Relaxed crystal structures

Ge2TeS6 (Cmmm), relaxed in r2SCAN+rVV10:
{"group": "Cmmm", "cell": {"a": 10.355, "b": 12.953, "c": 3.381}, "sites": [["Ge", "4i", 0, 0.2536, 0], ["Te", "2a", 0, 0, 0], ["S", "4j", 0, 0.3642, 0.5], ["S", "8p", 0.1689, 0.1473, 0]]}

Ge2TeS6 (P2), relaxed in r2SCAN+rVV10:
{"group": "P2", "cell": {"a": 4.83, "b": 4.933, "c": 9.754, "beta": 98.07}, "sites": [["Ge", "1a", 0, 0, 0], ["Ge", "1c", 0.5, 0.5001, 0], ["Te", "1b", 0, 0.916, 0.5], ["S", "2e", 0.7893, 0.2482, 0.1466], ["S", "2e", 0.2914, 0.7494, 0.1464], ["S", "2e", 0.6721, 0.2396, 0.5754]]}

Ge2TeS6 (P21), relaxed in r2SCAN+rVV10:
{"group": "P2_1", "cell": {"a": 5.25, "b": 5.494, "c": 16.062, "beta": 99.73}, "sites": [["Ge", "2a", 0.0378, 0.5, 0.0732], ["Ge", "2a", 0.6155, 0.4994, 0.2257], ["Te", "2a", 0.7209, 0.7865, 0.4301], ["S", "2a", 0.2512, 0.2497, 0.0001], ["S", "2a", 0.3266, 0.744, 0.149], ["S", "2a", 0.8285, 0.2558, 0.1495], ["S", "2a", 0.9124, 0.7281, 0.3061], ["S", "2a", 0.3844, 0.2635, 0.3011], ["S", "2a", 0.6362, 0.2259, 0.413]]}

Ge2TeS6 (C2/c), relaxed in r2SCAN+rVV10:
{"group": "C2/c", "cell": {"a": 12.131, "b": 11.29, "c": 6.21, "beta": 101.55}, "sites": [["Te", "4e", 0, 0.8698, 0.25], ["Ge", "8f", 0.3048, 0.0798, 0.1759], ["S", "8f", 0.1212, 0.0959, 0.1581], ["S", "8f", 0.3742, 0.234, 0.3919], ["S", "8f", 0.3699, 0.0833, 0.8666]]}

Ge2TeS6 (P21), relaxed in r2SCAN+rVV10:
{"group": "P2_1", "cell": {"a": 4.919, "b": 4.879, "c": 73.164, "beta": 92.48}, "sites": [["Ge", "2a", 0.2749, 0, 0.0385], ["Ge", "2a", 0.7749, 0.5, 0.0385], ["Ge", "2a", 0.8235, -0.0001, 0.114], ["Ge", "2a", 0.3235, 0.4999, 0.114], ["Ge", "2a", 0.3721, -0.0001, 0.1896], ["Ge", "2a", 0.8721, 0.4999, 0.1896], ["Ge", "2a", 0.9201, -0.0004, 0.265], ["Ge", "2a", 0.4214, 0.4999, 0.2652], ["S", "2a", 0.5124, 0.75, 0.0192], ["S", "2a", 0.0124, 0.25, 0.0192], ["S", "2a", 0.5373, 0.25, 0.0578], ["S", "2a", 0.0373, 0.75, 0.0578], ["S", "2a", 0.5611, 0.7499, 0.0947], ["S", "2a", 0.0611, 0.2499, 0.0947], ["S", "2a", 0.5859, 0.2499, 0.1333], ["S", "2a", 0.0859, 0.7499, 0.1333], ["S", "2a", 0.6097, 0.7499, 0.1703], ["S", "2a", 0.1097, 0.25, 0.1703], ["S", "2a", 0.6345, 0.2499, 0.2089], ["S", "2a", 0.1345, 0.7499, 0.2089], ["S", "2a", 0.6578, 0.7489, 0.2458], ["S", "2a", 0.1587, 0.2508, 0.2459], ["S", "2a", 0.6842, 0.2491, 0.2844], ["S", "2a", 0.1832, 0.7516, 0.2844], ["Te", "2a", 0.3739, 0.7828, 0.3418], ["Te", "2a", 0.3572, 0.316, 0.3907], ["Te", "2a", 0.3465, 0.8526, 0.4395], ["Te", "2a", 0.3287, 0.3976, 0.4882], ["S", "2a", 1.0195, 0.4692, 0.3301], ["S", "2a", 1.0019, 0.0116, 0.3784], ["S", "2a", 0.9919, 0.5435, 0.4277], ["S", "2a", 0.971, 0.0749, 0.4752], ["S", "2a", 0.7201, 0.7286, 0.3195], ["S", "2a", 0.7071, 0.2893, 0.3681], ["S", "2a", 0.6969, 0.8159, 0.417], ["S", "2a", 0.6806, 0.3547, 0.4653]]}

Ge2TeS6 (P1), relaxed in r2SCAN+rVV10:
{"group": "P1", "cell": {"a": 5.951, "b": 5.459, "c": 8.546, "alpha": 99.25, "beta": 94.06, "gamma": 61.79}, "sites": [["Ge", "1a", 0, 0, 0], ["Ge", "1a", 0.3669, 0.2848, 0.8544], ["Te", "1a", 0.8554, 0.2791, 0.4072], ["S", "1a", 0.3141, 0.1138, 0.0588], ["S", "1a", 0.0521, 0.6823, 0.788], ["S", "1a", 0.6782, 0.393, 0.9345], ["S", "1a", 0.9576, 0.8593, 0.2227], ["S", "1a", 0.4432, -0.0272, 0.6312], ["S", "1a", 0.2798, 0.2233, 0.4577]]}

Ge2TeS6 (Cc), relaxed in r2SCAN+rVV10:
{"group": "Cc", "cell": {"a": 5.314, "b": 10.945, "c": 15.921, "beta": 98.48}, "sites": [["Ge", "4a", 0, 0.0507, 0], ["Ge", "4a", 0.4746, 0.2406, 0.9267], ["Te", "4a", 0.1971, 0.0163, 0.2195], ["S", "4a", 0.2725, 0.2041, 0.0367], ["S", "4a", 0.7097, 0.088, 0.8863], ["S", "4a", 0.2406, 0.8947, 0.9681], ["S", "4a", 0.8202, 0.0158, 0.1157], ["S", "4a", 0.1958, 0.7155, 0.3093], ["S", "4a", 0.3371, 0.8088, 0.2141]]}

Ge2TeS6 (C2), relaxed in r2SCAN+rVV10:
{"group": "C2", "cell": {"a": 10.977, "b": 5.36, "c": 63.246, "beta": 94.08}, "sites": [["Ge", "4c", 0.9804, 0.245, 0.0279], ["Ge", "4c", 0.799, 0.745, 0.0465], ["Ge", "4c", 0.7599, 0.7449, 0.1023], ["Ge", "4c", 0.5785, 0.245, 0.1208], ["Ge", "4c", 0.5396, 0.2456, 0.1767], ["Ge", "4c", 0.358, 0.7459, 0.1952], ["Ge", "4c", 0.3157, 0.7465, 0.2509], ["Ge", "4c", 0.1333, 0.239, 0.269], ["Te", "4c", 0.1193, 0.3398, 0.3242], ["Te", "4c", 0.7863, 0.3601, 0.3779], ["Te", "4c", 0.5475, 0.1748, 0.4259], ["Te", "4c", 0.2131, 0.161, 0.4789], ["S", "2a", 0, -0.0013, 0], ["S", "4c", 0.9566, 0.9946, 0.0554], ["S", "4c", 0.8228, 0.4946, 0.019], ["S", "4c", 0.6397, 0.9896, 0.0372], ["S", "4c", 0.7794, 0.4987, 0.0744], ["S", "4c", 0.7361, 0.4946, 0.1298], ["S", "4c", 0.6022, 0.9945, 0.0934], ["S", "4c", 0.4192, 0.4895, 0.1116], ["S", "4c", 0.5588, -0.0012, 0.1488], ["S", "4c", 0.5155, 0.9956, 0.2042], ["S", "4c", 0.3821, 0.4953, 0.1677], ["S", "4c", 0.199, 0.9905, 0.1858], ["S", "4c", 0.339, 0.5005, 0.2231], ["S", "4c", 0.2904, 0.492, 0.278], ["S", "4c", 0.1576, 0.9918, 0.2414], ["S", "4c", -0.0263, 0.4896, 0.2613], ["S", "4c", 0.1181, 0.0118, 0.2982], ["S", "4c", 0.9033, 0.3933, 0.3257], ["S", "4c", 0.8688, 0.1392, 0.3494], ["S", "4c", 0.5734, 0.2297, 0.3709], ["S", "4c", 0.5641, -0.0512, 0.3931], ["S", "4c", 0.3288, 0.1952, 0.4279], ["S", "4c", 0.3096, -0.066, 0.4521], ["S", "4c", 0.0049, -0.0066, 0.4744], ["S", "2b", 0, -0.2456, 0.5]]}

Ge2TeS6 (C2221), relaxed in r2SCAN+rVV10:
{"group": "C222_1", "cell": {"a": 11.54, "b": 5.273, "c": 16.493}, "sites": [["Te", "4a", 0.3357, 0, 0], ["Ge", "8c", 0.1874, -0.0082, 0.8042], ["S", "8c", 0.3422, 0.2456, 0.8031], ["S", "8c", 0.0263, 0.2341, 0.8095], ["S", "8c", 0.2036, 0.7624, 0.9182]]}

Ge2S5 (C2), no spin, relaxed in r2SCAN+rVV10:
{"group": "C2", "cell": {"a": 10.384, "b": 5.46, "c": 8.363, "beta": 136.54}, "sites": [["Ge", "4c", 0.2206, 0, 0.1049], ["S", "2a", 0, 0.2474, 0], ["S", "4c", 0.4372, 0.2567, 0.2055], ["S", "4c", 0.3651, 0.7709, 0.4218]]}

Ge2TeS6 (C2), relaxed in r2SCAN+rVV10:
{"group": "C2", "cell": {"a": 11.293, "b": 5.27, "c": 15.128, "beta": 94.61}, "sites": [["Ge", "4c", 0.9753, 0.2523, 0.116], ["Ge", "4c", 0.7895, 0.745, 0.1899], ["Te", "4c", 0.7657, 0.8814, 0.4154], ["S", "2a", 0, 0.0026, 0], ["S", "4c", 0.9446, 0.9976, 0.2294], ["S", "4c", 0.8189, 0.4965, 0.0748], ["S", "4c", 0.6318, 0.9974, 0.1575], ["S", "4c", 0.7684, 0.5245, 0.3135], ["S", "4c", 0.5537, 0.9512, 0.4005], ["S", "2b", 0, 0.2241, 0.5]]}

Ge2TeS6 (P1), relaxed in r2SCAN+rVV10:
{"group": "P1", "cell": {"a": 6.79, "b": 6.629, "c": 6.429, "alpha": 115.46, "beta": 76.54, "gamma": 95.35}, "sites": [["Ge", "1a", 0.758, 0, 0], ["Ge", "1a", 0.2242, -0.0739, -0.0316], ["Te", "1a", 0.5702, 0.4644, 0.7584], ["S", "1a", 0.936, 0.9491, 0.2278], ["S", "1a", 0.9155, 0.3023, 0.9619], ["S", "1a", 0.1775, 0.1186, 0.7618], ["S", "1a", 0.4418, 0.0771, 0.2071], ["S", "1a", 0.2964, 0.5956, 0.667], ["S", "1a", 0.8106, 0.7114, 0.6479]]}

Ge2TeS6 (C2), relaxed in r2SCAN+rVV10:
{"group": "C2", "cell": {"a": 10.717, "b": 5.422, "c": 16.61, "beta": 89.17}, "sites": [["Ge", "4c", 0.9673, 0.2386, 0.1062], ["Ge", "4c", 0.7796, 0.729, 0.1779], ["Te", "4c", 0.7292, 0.8178, 0.3888], ["S", "2a", 0, -0.0036, 0], ["S", "4c", 0.9351, 0.9847, 0.2091], ["S", "4c", 0.8122, 0.4865, 0.0718], ["S", "4c", 0.6222, 0.9788, 0.1476], ["S", "4c", 0.7544, 0.5001, 0.2889], ["S", "4c", 0.9485, 0.8994, 0.4065], ["S", "2b", 0, 0.6714, 0.5]]}

Ge2TeS6 (P21/c), relaxed in r2SCAN+rVV10:
{"group": "P2_1/c", "cell": {"a": 6.796, "b": 22.059, "c": 6.782, "beta": 115.34}, "sites": [["Ge", "4e", 0.1207, 0.2326, 0.1837], ["Ge", "4e", 0.3255, 0.1266, 0.9367], ["Te", "4e", 0.369, 0.528, 0.74], ["S", "4e", 0.0861, 0.0731, 0.651], ["S", "4e", 0.0984, 0.735, 0.1496], ["S", "4e", 0.211, 0.6053, 0.8814], ["S", "4e", 0.211, 0.1352, 0.1971], ["S", "4e", 0.3589, 0.5764, 0.414], ["S", "4e", 0.4249, 0.2138, 0.84]]}
